Relaxed surfaces of Nb (Im-3m)

Miller indices refer to the conventional cell with roughly a = 3.3 Å. A slab's termination, or an adsorbate's site, needn't be the most stable one. Unless it was free, the lattice is the bulk crystal's, which may come from another functional.

A (321) slab (Nb10), relaxed in RPBE:
10
Lattice="2.8824 0 0 -0.9608 7.1899 0 0 0 22.7856" pbc="T T F"
Nb 1.923 7.089 7.61
Nb -0.033 4.666 8.316
Nb 0.943 2.049 9.139
Nb 0.967 6.672 10.101
Nb 1.916 4.078 10.921
Nb 0.005 1.571 11.865
Nb -0.006 6.167 12.685
Nb 0.979 3.6 13.647
Nb 1.955 0.983 14.47
Nb 1.92 5.75 15.175

A (321) slab with O added as an adsorbate (Nb30O), relaxed in RPBE with the first 15 atoms held:
31
Lattice="-3.8431 7.1899 0 -4.8039 -7.1899 0 0 0 22.7856" pbc="T T F"
Nb -5.764 -0.101 6.36
Nb -2.881 -0.101 6.36
Nb -3.842 7.089 6.36
Nb -4.837 -2.524 7.066
Nb -1.955 -2.524 7.066
Nb -2.916 4.666 7.066
Nb -3.861 -5.141 7.889
Nb -4.822 2.049 7.889
Nb -1.94 2.049 7.889
Nb -6.72 -0.517 8.851
Nb -3.837 -0.517 8.851
Nb -0.955 -0.517 8.851
Nb -5.77 -3.112 9.671
Nb -2.887 -3.112 9.671
Nb -3.848 4.078 9.671
Nb -4.805 -5.62 10.614
Nb -5.764 1.555 10.625
Nb -2.885 1.559 10.596
Nb -4.765 -1.043 11.447
Nb -7.663 -1.003 11.473
Nb -1.924 -1.044 11.45
Nb -3.814 -3.594 12.382
Nb -4.816 3.531 12.39
Nb -1.947 3.595 12.368
Nb -1.02 1.105 13.15
Nb -3.832 0.945 13.222
Nb -6.681 0.93 13.338
Nb -3.866 5.891 13.936
Nb -2.831 -1.536 13.995
Nb -5.537 -1.622 14.051
O -7.017 -0.541 14.901
